Relaxed point defects in Pb8Zr5Ti3O24 (Pm)

Each is one defect in a periodic cell, named by the atoms that it adds and removes. Nearby atoms may have rearranged, and its site needn't be the most stable one. Unless it was free, the lattice is the bulk crystal's, which may come from another functional.

Mn in place of one Zr atom (MnO48Pb16Ti6Zr9, charge -2, atomic moments summing to 4.8 μB), loosely relaxed in r2SCAN:
80
Lattice="8.1863 -8.0968 -0.0082 -8.1863 -8.0968 0.0082 -8.0481 0 -8.4191" pbc="T T T"
Pb -8.097 -6.147 -8.388
Pb -8.102 -1.954 -8.388
Pb -12.087 -10.199 -8.219
Pb -3.885 -10.186 -8.218
Pb -12.07 -6.01 -8.213
Pb -3.902 -5.999 -8.229
O -3.772 -12.147 -6.786
O -1.741 -10.126 -6.768
O -11.951 -8.11 -6.813
O -3.766 -8.076 -6.82
O -9.923 -6.066 -6.758
O -9.872 -10.12 -6.736
O -1.683 -6.074 -6.745
O -3.769 -4.051 -6.741
O -5.673 -14.104 -6.639
O -5.67 -10.187 -6.633
O -5.632 -5.993 -6.592
O -5.625 -2.102 -6.586
O -7.742 -12.144 -6.508
O 0.334 -8.22 -6.536
O -7.853 -7.974 -6.528
O -7.742 -4.046 -6.482
Zr -9.917 -12.145 -6.361
Ti -5.907 -12.146 -6.43
Zr -14.053 -8.076 -6.403
Zr -9.924 -8.104 -6.36
Zr -5.866 -8.119 -6.41
Zr -1.738 -8.09 -6.369
Zr -9.909 -4.047 -6.358
Ti -5.888 -4.049 -6.351
O -5.658 -12.147 -4.605
O -5.649 -4.05 -4.534
O -1.763 -12.136 -4.404
O -9.977 -8.108 -4.371
O -5.661 -8.078 -4.416
O -1.791 -8.085 -4.379
O 2.528 -8.104 -4.424
O -1.71 -4.047 -4.376
Pb -4.208 -6.111 -4.102
Pb -4.213 -1.996 -4.111
Pb -4.123 -14.02 -4.021
Pb -4.121 -10.289 -4.026
Pb 0.181 -10.226 -3.899
Pb -7.888 -10.128 -3.934
Pb 0.302 -6.068 -3.943
Pb -7.999 -5.977 -3.881
O 0.504 -12.142 -2.498
O -7.773 -8.09 -2.503
O 0.411 -8.102 -2.511
O 0.411 -4.047 -2.542
O -4.042 -12.144 -2.402
O -5.891 -10.13 -2.434
O 2.356 -10.126 -2.416
O -5.832 -6.064 -2.406
O 2.293 -6.061 -2.44
O -1.524 -14.178 -2.288
O -1.525 -10.113 -2.287
O -3.917 -8.095 -2.293
O 4.269 -8.088 -2.301
O -1.488 -6.075 -2.333
O -3.89 -4.046 -2.315
O -1.489 -2.02 -2.332
Mn -1.952 -12.147 -2.226
Zr -10.083 -8.076 -2.234
Zr -1.897 -8.117 -2.241
Zr -1.858 -4.047 -2.237
Ti -5.922 -8.103 -2.104
Ti 2.262 -8.097 -2.112
Ti -5.929 -12.146 -2.018
Ti -5.876 -4.05 -2.048
O 2.268 -12.143 -0.264
O -5.965 -8.154 -0.304
O 2.22 -8.046 -0.313
Pb -0.166 -14.044 -0.157
O -1.554 -12.146 -0.157
Pb -0.167 -10.247 -0.153
O -1.577 -8.073 -0.227
O 6.61 -8.117 -0.236
O -1.577 -4.048 -0.227
O 2.259 -4.045 -0.247

Mn in place of one Zr atom (MnO48Pb16Ti6Zr9, atomic moments summing to 2.9 μB), loosely relaxed in r2SCAN:
80
Lattice="8.1863 -8.0968 -0.0082 -8.1863 -8.0968 0.0082 -8.0481 0 -8.4191" pbc="T T T"
Pb -8.102 -10.174 -8.361
Pb -8.099 -6.024 -8.357
Pb -3.93 -10.154 -8.266
Pb -3.927 -6.045 -8.266
Pb -12.124 -10.235 -8.186
Pb -12.121 -5.963 -8.187
O -1.67 -10.094 -6.792
O -3.75 -8.1 -6.774
O -1.672 -6.104 -6.793
O -3.789 -12.128 -6.722
O -9.876 -10.142 -6.695
O -11.977 -8.1 -6.725
O 0.315 -8.098 -6.695
O -9.88 -6.056 -6.698
O -3.789 -4.069 -6.722
O -5.716 -14.1 -6.62
O -7.758 -12.122 -6.55
O -5.678 -10.19 -6.625
O -7.857 -8.094 -6.552
O -5.675 -6.008 -6.626
O -7.758 -4.082 -6.551
O -5.719 -2.1 -6.62
Zr -9.924 -12.179 -6.366
Zr -14.046 -8.1 -6.362
Zr -9.944 -8.099 -6.359
Zr -5.86 -8.1 -6.415
Zr -9.924 -4.019 -6.366
Ti -5.906 -12.156 -6.333
Zr -1.758 -8.099 -6.297
Ti -5.905 -4.044 -6.334
O -5.751 -12.096 -4.527
O -5.751 -4.103 -4.527
O -1.668 -12.06 -4.377
O -5.734 -8.098 -4.402
O 2.518 -8.099 -4.365
O -1.667 -4.139 -4.377
O -9.897 -8.099 -4.329
O -1.727 -8.1 -4.347
Pb -4.203 -10.205 -4.102
Pb -4.201 -5.995 -4.102
Pb -4.002 -14.328 -3.954
Pb -7.932 -10.049 -3.959
Pb -7.932 -6.149 -3.959
Pb -4 -1.87 -3.952
Pb 0.266 -10.234 -3.942
Pb 0.266 -5.964 -3.944
O 0.397 -12.162 -2.471
O -7.872 -8.099 -2.482
O 0.396 -4.036 -2.472
O -1.651 -14.274 -2.392
O -3.905 -12.117 -2.377
O -5.875 -10.12 -2.43
O 2.369 -10.115 -2.419
O 0.395 -8.099 -2.403
O 4.544 -8.099 -2.435
O -5.874 -6.078 -2.43
O 2.369 -6.083 -2.418
O -3.905 -4.08 -2.377
O -1.651 -1.923 -2.393
O -1.525 -10.135 -2.304
Mn -9.944 -8.098 -2.318
O -3.94 -8.1 -2.296
O -1.527 -6.063 -2.304
Zr -1.865 -12.181 -2.23
Zr -1.912 -8.099 -2.185
Zr -1.866 -4.018 -2.229
Ti -5.909 -12.145 -2.085
Ti -5.893 -8.1 -2.099
Ti 2.183 -8.099 -2.126
Ti -5.909 -4.055 -2.084
O 6.615 -8.099 -0.506
O 2.313 -12.147 -0.326
O -5.968 -8.099 -0.308
O 2.31 -8.099 -0.321
O 2.313 -4.052 -0.327
O -1.633 -12.149 -0.221
O -1.636 -8.101 -0.189
O -1.634 -4.046 -0.221
Pb -0.069 -14.302 -0.041
Pb -0.069 -1.896 -0.043

Mn in place of one Zr atom (MnO48Pb16Ti6Zr9, charge +2, atomic moments summing to 1 μB), loosely relaxed in r2SCAN:
80
Lattice="8.1863 -8.0968 -0.0082 -8.1863 -8.0968 0.0082 -8.0481 0 -8.4191" pbc="T T T"
Pb -8.112 -10.137 -8.378
Pb -8.112 -6.067 -8.377
Pb -7.965 -14.083 -8.28
Pb -3.941 -10.169 -8.292
Pb -3.941 -6.03 -8.292
Pb -7.966 -2.118 -8.279
Pb -12.108 -10.16 -8.189
Pb -12.108 -6.039 -8.188
O -1.685 -10.079 -6.815
O -3.726 -8.1 -6.848
O -1.685 -6.119 -6.815
O -3.803 -12.141 -6.729
O -5.712 -10.211 -6.663
O -9.837 -10.149 -6.664
O -11.961 -8.1 -6.662
O 0.312 -8.099 -6.676
O -9.841 -6.049 -6.665
O -5.71 -5.987 -6.663
O -3.802 -4.056 -6.729
O -5.703 -14.117 -6.609
O -7.75 -12.255 -6.581
O -7.845 -8.094 -6.597
O -7.75 -3.944 -6.579
O -5.704 -2.082 -6.61
Zr -5.845 -8.1 -6.479
Zr -9.96 -12.179 -6.363
Ti -5.871 -12.137 -6.351
Ti -5.871 -4.062 -6.351
Zr -9.96 -4.02 -6.364
Zr -14.052 -8.099 -6.309
Zr -9.929 -8.1 -6.333
Zr -1.746 -8.1 -6.253
O -5.712 -12.161 -4.537
O -5.657 -8.099 -4.476
O -5.711 -4.038 -4.537
O -1.678 -12.048 -4.375
O -1.679 -4.15 -4.375
O -9.744 -8.098 -4.276
O -1.805 -8.1 -4.319
O 2.483 -8.098 -4.302
Pb -4.157 -14.107 -4.03
Pb 0.205 -10.314 -3.958
Pb -4.169 -10.079 -4.048
Pb -7.929 -10.005 -3.956
Pb -7.929 -6.195 -3.957
Pb -4.169 -6.12 -4.049
Pb 0.205 -5.884 -3.955
Pb -4.157 -2.093 -4.031
O -1.675 -14.313 -2.463
O 0.385 -12.196 -2.469
O -7.758 -8.099 -2.519
O 4.662 -8.099 -2.483
O 0.385 -4.001 -2.469
O -1.675 -1.885 -2.464
O -3.92 -12.185 -2.355
O -5.837 -10.125 -2.4
O 2.337 -10.125 -2.427
Mn -10.034 -8.099 -2.355
O 0.321 -8.098 -2.358
O -5.836 -6.073 -2.399
O 2.337 -6.071 -2.427
O -3.92 -4.011 -2.355
O -1.574 -10.157 -2.285
O -3.935 -8.1 -2.326
O -1.577 -6.041 -2.285
Zr -1.875 -12.214 -2.216
Zr -1.902 -8.099 -2.161
Ti 2.092 -8.1 -2.185
Zr -1.874 -3.984 -2.214
Ti -5.925 -12.105 -2.057
Ti -5.925 -4.095 -2.058
Ti -5.912 -8.1 -2.043
O 6.699 -8.099 -0.747
O 2.351 -8.098 -0.374
O 2.261 -12.203 -0.295
O -5.912 -8.1 -0.255
O 2.262 -3.995 -0.294
O -1.603 -12.175 -0.212
O -1.607 -4.021 -0.211
O -1.688 -8.097 -0.15
